Relaxed structures from a DFT study of these cases:
- an O vacancy with 2 Al in place of Hf and Zr beside it near the interface of orthorhombic Hf0.5Zr0.5O2(100) on amorphous SiO2
- an O vacancy near the interface of orthorhombic Hf0.5Zr0.5O2(100) on amorphous SiO2

They can include metastable forms and reference structures, such as a clean host or a free molecule. Learned potentials proposed many of the starting structures, and made any amorphous part.

A periodic cell (Al2Hf24O173Si37Zr24, charge -2), relaxed in HSE06:
260
Lattice="11.3069 0 0 0.0483 11.343 0 0 0 25.8547" pbc="T T T"
O 9.698 7.945 0.024
O 2.89 5.975 0.149
O 11.217 10.216 0.067
O 6.75 1.031 0.168
O 9.317 1.835 0.25
O 0.369 6.762 0.309
O 4.957 7.63 0.27
O 7.273 8.829 0.28
O 4.919 4.125 0.409
O 2.463 10.908 0.399
Zr 2.407 1.814 0.987
Zr 9.116 4.094 0.975
Hf 1.108 4.962 1.005
Hf 3.562 9.292 1.128
Zr 11.296 8.559 1.231
Zr 4.645 5.816 1.329
Zr 6.837 10.677 1.32
Hf 5.914 2.762 1.374
Hf 8.226 7.369 1.427
Hf 10.455 0.579 1.463
O 4.24 1.601 1.795
O 8.791 10.726 1.759
O 10.91 3.68 1.854
O 6.589 6.185 1.886
O 1.86 8.432 1.902
O 7.681 3.304 2.435
O 5.318 10.064 2.436
O 0.928 1.067 2.474
O 2.01 3.38 2.45
O 8.882 5.589 2.603
O 9.899 7.907 2.579
O 3.169 5.56 2.651
O 4.144 7.895 2.705
O 11.021 10.21 2.71
O 6.465 1.008 2.752
O 0.687 6.133 2.936
O 5.283 4.044 2.998
O 7.484 8.668 2.976
O 3.013 10.719 3.032
O 9.779 1.612 3.105
Zr 0.249 2.83 3.649
Zr 4.592 0.491 3.653
Zr 7.056 5.101 3.688
Zr 2.415 7.307 3.667
Zr 9.262 9.672 3.766
Hf 3.427 4.066 4.045
Hf 5.652 8.571 4.014
Hf 1.253 10.859 4.016
Hf 7.94 1.794 4.055
Hf 10.296 6.28 4.056
O 3.51 1.981 4.471
O 10.339 4.226 4.529
O 5.839 6.514 4.494
O 1.256 8.777 4.518
O 8.093 11.088 4.528
O 0.507 1.266 5.038
O 5.058 10.331 5.048
O 7.294 3.546 5.072
O 2.758 5.799 5.126
O 9.565 8.076 5.076
O 1.672 3.542 5.219
O 8.479 5.805 5.249
O 6.19 1.281 5.347
O 3.96 8.059 5.312
O 10.729 10.354 5.296
O 4.678 4.247 5.728
O 0.198 6.521 5.72
O 6.963 8.806 5.686
O 2.483 11.079 5.716
O 9.173 2.013 5.762
Zr 2.301 1.8 6.314
Zr 4.564 6.319 6.344
Zr 0.061 8.614 6.324
Zr 6.828 10.886 6.337
Zr 9.105 4.064 6.35
Hf 8.101 7.41 6.643
Hf 10.351 0.618 6.651
Hf 5.853 2.864 6.722
Hf 1.358 5.117 6.694
Hf 3.629 9.675 6.668
O 1.906 8.549 7.148
O 8.671 10.812 7.146
O 4.124 1.724 7.208
O 10.944 3.978 7.181
O 6.411 6.215 7.152
O 0.816 1.127 7.603
O 7.636 3.415 7.742
O 3.117 5.679 7.702
O 9.884 7.933 7.658
O 5.384 10.23 7.666
O 2.028 3.364 7.877
O 8.744 5.682 7.874
O 4.241 7.977 7.926
O 11.018 10.22 7.871
O 6.492 1.172 7.984
O 7.503 8.558 8.335
O 9.776 1.681 8.443
O 0.739 6.264 8.364
O 3.027 10.831 8.389
O 5.243 3.932 8.451
Zr 2.476 7.423 8.931
Zr 9.195 9.767 8.925
Zr 4.699 0.68 9.033
Zr 0.243 2.86 9.009
Zr 6.948 5.167 8.99
Hf 10.182 6.393 9.227
Hf 1.192 10.883 9.207
Hf 5.702 8.694 9.32
Hf 7.963 1.828 9.396
Hf 3.375 3.986 9.452
O 5.727 6.598 9.715
O 1.167 8.794 9.666
O 10.226 4.294 9.792
O 8.03 11.155 9.82
O 0.877 1.29 10.14
O 3.457 1.941 10.107
O 9.583 8.175 10.234
O 5.112 10.454 10.233
O 2.805 5.867 10.282
O 1.514 3.794 10.399
O 7.402 3.617 10.465
O 8.438 5.936 10.462
O 10.593 10.538 10.461
O 6.142 1.462 10.636
O 3.877 8.199 10.619
O 11.303 6.596 11.03
O 6.93 8.869 10.998
O 4.701 4.316 11.065
O 9.255 1.93 11.201
O 2.258 10.778 11.157
Zr 0.101 8.733 11.424
Al 2.232 1.238 11.468
Zr 9.16 4.148 11.545
Zr 4.496 6.412 11.489
Al 9.767 0.263 11.737
Zr 6.651 10.951 11.676
Hf 1.24 5.289 11.886
Hf 8.255 7.567 11.87
Hf 5.931 3.061 12.147
O 6.429 6.339 12.208
Hf 3.316 9.499 12.345
O 11.024 3.8 12.355
O 1.714 8.334 12.383
O 8.37 10.954 12.449
O 3.441 1.118 12.845
O 2.957 6.005 12.829
O 9.868 8.491 12.848
Si 0.707 2.566 12.98
O 8.889 5.798 12.999
O 10.827 10.83 13.037
O 6.052 1.287 13.149
O 5.081 10.44 13.088
O 2.024 3.608 13.234
O 7.551 3.793 13.243
O 4.679 7.73 13.257
O 4.661 3.589 13.64
Si 6.156 7.197 13.622
O 7.347 8.236 13.597
Si 4.682 0.585 13.715
O 0.738 5.942 13.783
Si 10.243 9.642 13.978
Si 7.906 5.147 14.141
O 2.696 9.973 14.218
Si 3.233 3.726 14.347
Si 2.203 6.262 14.324
O 11.278 2.333 14.416
O 6.576 5.983 14.655
O 0.213 9.043 14.773
O 9.108 9.785 15.138
O 2.974 5.102 15.167
O 2.366 7.583 15.215
Si 1.779 9.093 15.189
O 4.659 0.742 15.355
O 2.907 2.563 15.441
O 8.778 4.99 15.501
Si 11.123 1.848 15.916
O 0.305 0.324 16.021
O 9.549 1.847 16.335
Si 4.092 1.933 16.314
O 9.447 7.444 16.389
O 5.146 3.162 16.552
Si 9.14 9.031 16.575
Si 9.434 5.862 16.704
O 1.689 9.622 16.753
O 0.59 2.818 16.975
O 10.876 5.216 17.058
Si 0.443 10.559 17.188
O 7.551 3.064 17.435
O 7.706 9.187 17.381
O 10.351 9.734 17.415
Si 8.864 2.219 17.742
O 3.632 1.503 17.831
Si 6.083 3.571 17.792
Si 11.209 3.902 17.954
O 8.658 5.633 18.097
O 6.128 5.15 18.189
O 0.623 0.087 18.55
O 8.465 0.889 18.562
O 9.904 3.144 18.574
Si 7.044 8.95 18.858
Si 7.368 5.848 19.005
O 5.564 2.729 19.072
O 0.806 4.325 19.217
O 5.433 9.039 19.177
Si 4.218 1.87 19.31
O 7.328 7.427 19.283
O 1.322 6.881 19.666
O 7.717 10.052 19.833
Si 8.51 0.078 19.951
O 0.661 9.374 19.98
Si 0.294 10.926 20.034
O 4.604 0.512 20.076
Si 1.212 5.406 20.324
O 3.31 2.678 20.401
O 7.492 5.125 20.442
O 10.05 11.059 20.367
O 3.109 8.676 20.488
Si 1.565 8.208 20.559
Si 4.712 8.788 20.625
O 2.666 5.099 20.928
O 7.957 1.019 21.125
O 1.014 0.403 21.175
O 5.105 4.367 21.253
O 5.25 7.464 21.384
Si 3.591 3.906 21.454
O 0.22 5.484 21.616
Si 4.676 0.181 21.663
Si 6.612 4.656 21.711
O 5.099 9.966 21.671
O 0.982 7.933 22.049
O 7.267 3.304 22.276
O 3.281 0.407 22.39
O 5.745 1.114 22.434
Si 7.246 1.703 22.374
Si 1.71 0.627 22.601
Si 0.453 6.586 22.804
O 6.534 5.795 22.86
Si 5.491 7.036 22.929
O 3.359 3.652 23.041
O 1.4 2.105 23.18
O 8.048 1.38 23.75
O 4.115 6.678 23.67
O 10.413 6.693 23.685
O 1.255 10.893 23.708
O 1.647 6.24 23.815
O 6.176 8.235 23.79
Si 2.507 2.832 24.165
Si 2.842 6.94 24.681
O 3.311 1.721 24.991
O 2.692 8.461 25.187
Si 7.93 1.869 25.273
Si 10.21 6.408 25.293
Si 5.882 8.667 25.305
Si 1.154 11.064 25.299
O 1.867 3.56 25.516
O 7.456 3.37 25.647
O 10.697 4.775 25.565
O 5.214 10.088 25.687
O 0.594 1.185 25.805
O 8.656 5.864 25.844
